Relaxed structures from a DFT study of Al on Si's site next to interstitial O in SiC (P63mc); 4H polytype

They can include metastable forms, forms that only their symmetry keeps from distorting, and reference structures, such as a clean host or a free molecule. Many lattices were held, and may come from another functional. Learned potentials proposed many of the starting structures, and made any amorphous part.

A supercell with the defect (1 Al, 48 C, 1 O and 47 Si atoms, charge -1), relaxed in r2SCAN:
97
Lattice="9.2337 5.3311 0 -9.2337 5.3311 0 0 5.3311 10.0772" pbc="T T T"
Si -3.058 5.302 0.008
Si -0.019 10.633 0.008
Si 1.513 2.575 0.058
Si -4.59 7.907 0.058
C 1.511 2.645 1.928
C -1.537 2.657 1.891
C -6.156 5.329 1.897
C -3.071 5.32 1.902
C 0.003 5.33 1.877
C 3.079 5.311 1.895
C 6.153 5.331 1.877
C -4.588 7.976 1.928
C -1.54 7.988 1.891
C 1.54 7.991 1.881
C 4.616 7.992 1.881
C -0.006 10.651 1.902
Si -0.011 1.765 2.542
Si -4.615 4.429 2.52
Si -1.528 4.435 2.515
Si 1.556 4.451 2.501
Si 4.603 4.451 2.502
Si -6.155 7.118 2.519
Si -3.064 7.096 2.541
Si 0.006 7.104 2.51
Si 3.079 7.071 2.49
Si 6.152 7.104 2.51
Si -1.548 9.767 2.515
Si 1.539 9.76 2.52
C -1.539 4.443 4.409
C 1.53 4.463 4.403
C -3.068 7.109 4.43
C 0.002 7.115 4.408
C 3.079 7.112 4.403
C 6.156 7.115 4.408
C -6.154 7.154 4.403
C -4.605 9.794 4.403
C -1.537 9.774 4.409
C 1.545 9.773 4.424
C 4.613 9.773 4.423
C -0.007 12.44 4.43
Si -3.078 5.332 5.041
Si -0.007 5.34 5.03
Si 3.079 5.34 5.026
Si -7.708 8.036 5.028
Si -4.602 8.036 5.028
Si -1.53 8.003 5.045
Si 1.551 7.988 5.038
Si 4.607 7.988 5.038
Si 7.688 8.003 5.045
Si -3.07 10.671 5.03
Si 0.001 10.663 5.041
Si 3.079 10.711 4.994
C 3.076 11.089 6.812
C -0.044 5.343 6.915
C 1.518 7.922 6.923
C 4.637 7.922 6.924
C -1.52 8.013 6.932
C -7.745 8.123 6.902
C -4.567 8.123 6.902
C -6.156 10.674 6.925
C -3.036 10.674 6.915
C 0.019 10.672 6.92
C 6.136 10.672 6.919
C -1.558 13.344 6.932
Si 1.467 11.723 7.531
Si 4.687 11.723 7.531
Si -1.552 6.235 7.563
Si 1.496 6.163 7.564
Si -6.157 8.917 7.553
Si -3.035 8.931 7.561
Si 0.031 8.89 7.575
Si 6.122 8.89 7.575
Si -4.576 11.494 7.564
Si -1.529 11.567 7.563
Si -0.044 14.262 7.561
Si 3.078 8.455 7.744
O 3.079 10.055 7.78
C -6.156 8.875 9.447
C 1.46 11.609 9.384
C 4.694 11.609 9.384
C 1.505 6.149 9.461
C -1.527 6.212 9.455
C -3.051 8.885 9.455
C 0.02 8.872 9.464
C 6.134 8.873 9.465
C -4.585 11.481 9.461
C -1.552 11.543 9.455
C -0.026 14.215 9.455
C 3.077 8.565 9.573
Al 3.077 10.565 9.902
Si -4.604 7.985 10.059
Si -1.527 7.987 10.074
Si -6.155 10.638 10.076
Si 0.015 10.674 10.052
Si 6.141 10.674 10.052
Si -1.549 13.317 10.074
Si 1.527 13.315 10.06

A supercell with the defect (1 Al, 48 C, 1 O and 47 Si atoms, charge -1), relaxed in HSE06:
97
Lattice="9.2337 5.3311 0 -9.2337 5.3311 0 0 5.3311 10.0772" pbc="T T T"
Si -3.058 5.302 0.008
Si -0.019 10.633 0.008
Si 1.512 2.576 0.057
Si -4.589 7.908 0.057
C 1.51 2.646 1.928
C -1.537 2.657 1.892
C -6.156 5.329 1.898
C -3.071 5.32 1.902
C 0.003 5.33 1.877
C 3.079 5.311 1.902
C 6.154 5.331 1.877
C -4.588 7.976 1.928
C -1.54 7.988 1.891
C 1.54 7.991 1.881
C 4.616 7.992 1.881
C -0.006 10.651 1.903
Si -0.012 1.764 2.542
Si -4.615 4.43 2.52
Si -1.528 4.435 2.515
Si 1.555 4.451 2.503
Si 4.604 4.451 2.503
Si -6.155 7.118 2.518
Si -3.064 7.095 2.542
Si 0.006 7.104 2.51
Si 3.079 7.072 2.492
Si 6.152 7.104 2.51
Si -1.548 9.767 2.515
Si 1.539 9.761 2.52
C -1.539 4.443 4.409
C 1.529 4.463 4.404
C -3.068 7.109 4.43
C 0.002 7.115 4.408
C 3.079 7.113 4.403
C 6.156 7.115 4.408
C -6.154 7.155 4.402
C -4.604 9.794 4.404
C -1.537 9.774 4.41
C 1.545 9.773 4.424
C 4.613 9.773 4.423
C -0.007 12.44 4.431
Si -3.078 5.332 5.041
Si -0.007 5.34 5.03
Si 3.079 5.339 5.025
Si -7.708 8.036 5.028
Si -4.602 8.036 5.027
Si -1.531 8.003 5.044
Si 1.55 7.987 5.038
Si 4.607 7.987 5.038
Si 7.688 8.003 5.045
Si -3.069 10.671 5.03
Si 0.001 10.663 5.041
Si 3.079 10.713 4.992
C 3.077 11.084 6.813
C -0.045 5.342 6.916
C 1.516 7.92 6.923
C 4.638 7.92 6.924
C -1.521 8.013 6.932
C -7.745 8.124 6.902
C -4.567 8.124 6.901
C -6.156 10.674 6.926
C -3.035 10.674 6.916
C 0.019 10.671 6.92
C 6.137 10.672 6.919
C -1.558 13.344 6.932
Si 1.468 11.724 7.529
Si 4.687 11.724 7.53
Si -1.553 6.235 7.563
Si 1.496 6.163 7.564
Si -6.157 8.917 7.553
Si -3.034 8.931 7.561
Si 0.031 8.889 7.575
Si 6.122 8.89 7.575
Si -4.576 11.494 7.564
Si -1.528 11.567 7.563
Si -0.045 14.261 7.561
Si 3.078 8.455 7.744
O 3.079 10.053 7.765
C -6.156 8.876 9.447
C 1.459 11.609 9.383
C 4.695 11.609 9.383
C -1.527 6.212 9.455
C 1.506 6.15 9.461
C -3.052 8.885 9.456
C 0.02 8.872 9.464
C 6.135 8.873 9.465
C -4.585 11.482 9.461
C -1.552 11.543 9.455
C -0.026 14.215 9.456
C 3.077 8.567 9.572
Al 3.078 10.566 9.908
Si -4.604 7.985 10.059
Si -1.527 7.986 10.074
Si -6.155 10.64 10.076
Si 0.014 10.674 10.052
Si 6.142 10.674 10.052
Si -1.549 13.317 10.074
Si 1.527 13.316 10.059

A supercell with the defect (1 Al, 48 C, 1 O and 47 Si atoms, charge -1), relaxed in PBEsol:
97
Lattice="9.2337 5.3311 0 -9.2337 5.3311 0 0 5.3311 10.0772" pbc="T T T"
Si -3.058 5.302 0.009
Si -0.02 10.632 0.009
Si 1.506 2.574 0.059
Si -4.584 7.906 0.06
C 1.509 2.646 1.93
C -1.537 2.657 1.891
C -6.156 5.331 1.897
C -3.071 5.32 1.903
C 0.003 5.33 1.876
C 3.079 5.311 1.893
C 6.154 5.33 1.877
C -4.586 7.976 1.931
C -1.54 7.988 1.891
C 1.541 7.992 1.881
C 4.616 7.992 1.88
C -0.006 10.651 1.903
Si -0.013 1.763 2.544
Si -4.615 4.43 2.52
Si -1.527 4.435 2.515
Si 1.555 4.451 2.501
Si 4.604 4.451 2.502
Si -6.155 7.118 2.518
Si -3.063 7.094 2.544
Si 0.006 7.104 2.51
Si 3.079 7.071 2.489
Si 6.152 7.104 2.51
Si -1.548 9.766 2.515
Si 1.54 9.761 2.52
C -1.538 4.443 4.409
C 1.53 4.464 4.402
C -3.067 7.108 4.432
C 0.002 7.115 4.406
C 3.08 7.113 4.4
C 6.157 7.115 4.406
C -6.154 7.154 4.404
C -4.605 9.795 4.402
C -1.536 9.774 4.409
C 1.545 9.773 4.422
C 4.614 9.773 4.422
C -0.007 12.439 4.432
Si -3.077 5.331 5.041
Si -0.007 5.34 5.03
Si 3.079 5.34 5.025
Si -7.708 8.035 5.028
Si -4.602 8.035 5.027
Si -1.53 8.003 5.045
Si 1.55 7.988 5.035
Si 4.608 7.988 5.035
Si 7.688 8.003 5.046
Si -3.069 10.672 5.029
Si 0.001 10.662 5.041
Si 3.079 10.708 4.994
C 3.076 11.082 6.814
C -0.047 5.344 6.914
C 1.513 7.922 6.919
C 4.641 7.921 6.92
C -1.52 8.014 6.933
C -7.745 8.128 6.901
C -4.567 8.129 6.9
C -6.156 10.677 6.924
C -3.033 10.676 6.914
C 0.019 10.67 6.92
C 6.136 10.671 6.92
C -1.559 13.345 6.933
Si 1.463 11.726 7.53
Si 4.69 11.726 7.53
Si -1.555 6.237 7.564
Si 1.495 6.162 7.563
Si -6.158 8.917 7.553
Si -3.033 8.933 7.562
Si 0.03 8.891 7.576
Si 6.122 8.891 7.576
Si -4.575 11.493 7.564
Si -1.526 11.569 7.564
Si -0.047 14.264 7.562
Si 3.078 8.441 7.744
O 3.08 10.057 7.786
C -6.156 8.877 9.447
C 1.46 11.609 9.384
C 4.694 11.609 9.384
C 1.505 6.15 9.459
C -1.528 6.211 9.456
C -3.052 8.884 9.456
C 0.019 8.872 9.465
C 6.135 8.873 9.465
C -4.584 11.482 9.459
C -1.552 11.542 9.455
C -0.026 14.214 9.456
C 3.077 8.564 9.577
Al 3.077 10.563 9.904
Si -4.604 7.987 10.06
Si -1.527 7.985 10.074
Si -6.155 10.642 10.075
Si 0.015 10.673 10.053
Si 6.142 10.674 10.053
Si -1.549 13.316 10.074
Si 1.528 13.317 10.06

A supercell with the defect (1 Al, 48 C, 1 O and 47 Si atoms, charge -1), relaxed in RPBE:
97
Lattice="9.2337 5.3311 0 -9.2337 5.3311 0 0 5.3311 10.0772" pbc="T T T"
Si -3.057 5.302 0.009
Si -0.021 10.632 0.009
Si 1.506 2.574 0.059
Si -4.584 7.906 0.06
C 1.508 2.646 1.93
C -1.537 2.657 1.891
C -6.156 5.33 1.897
C -3.071 5.32 1.903
C 0.003 5.33 1.876
C 3.079 5.311 1.894
C 6.154 5.33 1.877
C -4.586 7.977 1.931
C -1.54 7.988 1.891
C 1.541 7.992 1.881
C 4.616 7.992 1.881
C -0.006 10.651 1.903
Si -0.013 1.763 2.544
Si -4.615 4.43 2.52
Si -1.527 4.435 2.515
Si 1.555 4.451 2.501
Si 4.604 4.451 2.502
Si -6.155 7.119 2.516
Si -3.063 7.094 2.544
Si 0.006 7.104 2.51
Si 3.079 7.072 2.49
Si 6.152 7.104 2.51
Si -1.548 9.766 2.515
Si 1.54 9.761 2.52
C -1.539 4.443 4.409
C 1.53 4.464 4.402
C -3.068 7.108 4.432
C 0.002 7.116 4.406
C 3.08 7.113 4.4
C 6.157 7.116 4.406
C -6.154 7.156 4.401
C -4.605 9.795 4.402
C -1.536 9.774 4.409
C 1.545 9.773 4.422
C 4.614 9.773 4.422
C -0.007 12.439 4.432
Si -3.078 5.331 5.041
Si -0.007 5.34 5.029
Si 3.079 5.34 5.025
Si -7.708 8.036 5.027
Si -4.602 8.036 5.027
Si -1.53 8.003 5.045
Si 1.55 7.987 5.035
Si 4.608 7.988 5.035
Si 7.688 8.003 5.045
Si -3.069 10.672 5.029
Si 0.002 10.662 5.041
Si 3.079 10.71 4.988
C 3.076 11.09 6.806
C -0.048 5.344 6.914
C 1.513 7.92 6.919
C 4.642 7.92 6.919
C -1.52 8.013 6.933
C -7.745 8.128 6.901
C -4.567 8.129 6.901
C -6.156 10.676 6.924
C -3.032 10.675 6.914
C 0.02 10.67 6.921
C 6.136 10.671 6.92
C -1.559 13.344 6.933
Si 1.465 11.725 7.53
Si 4.689 11.725 7.531
Si -1.555 6.236 7.564
Si 1.495 6.162 7.564
Si -6.158 8.917 7.554
Si -3.033 8.932 7.563
Si 0.03 8.89 7.576
Si 6.123 8.891 7.576
Si -4.575 11.493 7.564
Si -1.526 11.568 7.564
Si -0.046 14.263 7.563
Si 3.078 8.438 7.745
O 3.079 10.055 7.782
C -6.156 8.877 9.448
C 1.461 11.609 9.386
C 4.693 11.609 9.386
C 1.505 6.149 9.46
C -1.528 6.211 9.456
C -3.051 8.884 9.456
C 0.02 8.872 9.464
C 6.134 8.874 9.465
C -4.584 11.481 9.46
C -1.551 11.542 9.455
C -0.026 14.214 9.456
C 3.077 8.565 9.579
Al 3.077 10.564 9.909
Si -4.604 7.987 10.06
Si -1.527 7.986 10.074
Si -6.155 10.642 10.075
Si 0.015 10.674 10.053
Si 6.141 10.674 10.053
Si -1.549 13.316 10.074
Si 1.527 13.317 10.06
